Relaxed structures from a DFT study of Ti on Sn's site in SnO2 (P42/mnm)

They can include metastable forms, forms that only their symmetry keeps from distorting, and reference structures, such as a clean host or a free molecule. Many lattices were held, and may come from another functional. Learned potentials proposed many of the starting structures, and made any amorphous part.

A supercell with the defect (80 O, 39 Sn and 1 Ti atoms, charge +1, net moment 1 μB), relaxed in HSE06:
120
Lattice="9.5191 -4.7596 -6.4013 -4.7596 -9.5191 6.4013 -9.5191 4.7596 -6.4013" pbc="T T T"
O 0.892 -0.895 -11.309
O 1.451 -3.27 -9.612
O -1.456 -1.456 -9.623
O -3.284 1.441 -9.615
O -3.839 -5.718 -7.98
O -0.928 -3.841 -8.003
O 3.831 -3.832 -8.007
Sn -2.376 -2.37 -8
Sn 2.383 -2.362 -8.005
O -3.835 -0.92 -8.003
O 0.921 -0.912 -8.022
O -5.68 0.931 -8.004
O -3.349 -8.113 -6.401
O -1.467 -6.227 -6.401
O 3.296 -6.215 -6.401
Sn 4.746 -4.755 -6.401
Sn -4.767 -4.743 -6.401
Sn 0.013 -4.742 -6.401
O -3.297 -3.303 -6.401
O 1.458 -3.284 -6.401
O 6.205 -3.303 -6.401
O -6.211 -1.464 -6.401
O -1.451 -1.458 -6.401
Sn -4.764 0.004 -6.401
Sn -0.001 -0.003 -6.401
O -8.054 1.454 -6.401
O -3.297 1.453 -6.401
O -5.656 -8.63 -4.907
O -0.945 -8.597 -4.821
O 3.836 -8.604 -4.798
Sn 7.106 -7.168 -4.784
Sn -7.133 -7.15 -4.813
Sn 2.381 -7.138 -4.8
O -3.839 -5.718 -4.823
O 0.913 -5.679 -4.799
O 5.68 -5.687 -4.807
O -5.681 -3.845 -4.795
O -0.928 -3.841 -4.8
O 3.831 -3.832 -4.796
Sn -7.14 -2.377 -4.8
Sn -2.376 -2.37 -4.802
Sn 2.383 -2.362 -4.798
O -8.59 -0.911 -4.801
O -3.835 -0.92 -4.8
O 0.921 -0.912 -4.781
O -5.68 0.931 -4.798
Sn -7.141 2.394 -4.814
Sn -2.32 -7.085 -4.749
O -1.474 -10.953 -3.215
Sn -4.753 -9.515 -3.239
Sn 0.001 -9.519 -3.198
Sn 4.752 -9.535 -3.199
O -3.293 -8.056 -3.22
O 1.449 -8.056 -3.203
O 6.214 -8.081 -3.182
O -6.201 -6.245 -3.213
O -1.44 -6.195 -3.164
O 3.302 -6.217 -3.201
Sn -9.518 -4.76 -3.203
Sn -4.767 -4.776 -3.203
Sn 4.758 -4.758 -3.2
Sn 0.018 -4.734 -3.192
O -8.07 -3.297 -3.198
O -3.305 -3.321 -3.219
O 1.451 -3.269 -3.191
O -6.217 -1.458 -3.2
O -1.455 -1.457 -3.18
O -10.959 -1.435 -3.238
Sn -9.501 0.025 -3.209
Sn -4.761 0.002 -3.201
O -3.284 1.441 -3.188
Sn -11.839 -2.325 -1.652
Sn 2.386 -11.909 -1.588
O 0.923 -10.448 -1.604
O -5.673 -8.603 -1.62
O -0.923 -8.597 -1.601
O 3.839 -8.604 -1.607
Sn -7.136 -7.153 -1.605
Sn -2.383 -7.147 -1.588
Sn 2.379 -7.137 -1.601
O -8.589 -5.68 -1.609
O -3.837 -5.687 -1.602
O 0.929 -5.67 -1.6
O -10.464 -3.837 -1.58
O -5.683 -3.845 -1.604
O -0.921 -3.82 -1.591
Sn -7.138 -2.378 -1.602
Sn -2.413 -2.408 -1.617
Sn 2.379 -2.365 -1.587
O -8.606 -0.919 -1.602
O -3.839 -0.928 -1.595
O 0.892 -0.895 -1.494
O -1.459 -10.966 0
O 3.298 -10.965 0
Sn 0.01 -9.522 0
O -3.308 -8.066 0
O 1.461 -8.06 0
O -10.957 -6.213 0
O -6.219 -6.229 0
O -1.459 -6.217 0
Sn -9.493 -4.77 0
Sn -4.771 -4.771 0
Sn 0.002 -4.761 0
O -8.063 -3.299 0
O -3.307 -3.308 0
O -1.466 -1.457 0
Ti -0.157 -0.155 0
O 0.923 -10.448 1.604
O -5.673 -8.603 1.62
O -0.923 -8.597 1.601
Sn -7.136 -7.153 1.605
Sn -2.383 -7.147 1.588
O -8.589 -5.68 1.609
O -3.837 -5.687 1.602
O -0.921 -3.82 1.592
O -1.474 -10.953 3.215
Sn -4.753 -9.515 3.239
O -3.293 -8.056 3.22
O -6.201 -6.245 3.213
O -5.657 -8.63 4.907
